Relaxed surfaces of Hf3C2Sn2 (P-3m1)

Miller indices refer to the conventional cell with roughly a = 3.3 Å, c = 13.1 Å. A slab's termination, or an adsorbate's site, needn't be the most stable one. Unless it was free, the lattice is the bulk crystal's, which may come from another functional.

A (0001) slab (2 C, 3 Hf and 2 Sn atoms), relaxed in PBEsol:
7
Lattice="3.3011 0 0 -1.6505 2.8588 0 0 0 24.7087" pbc="T T F"
Sn 0 0 7.264
Hf 0 1.906 9.836
C 1.651 0.953 10.985
Hf 0 0 12.354
C 0 1.906 13.723
Hf 1.651 0.953 14.872
Sn 0 0 17.445
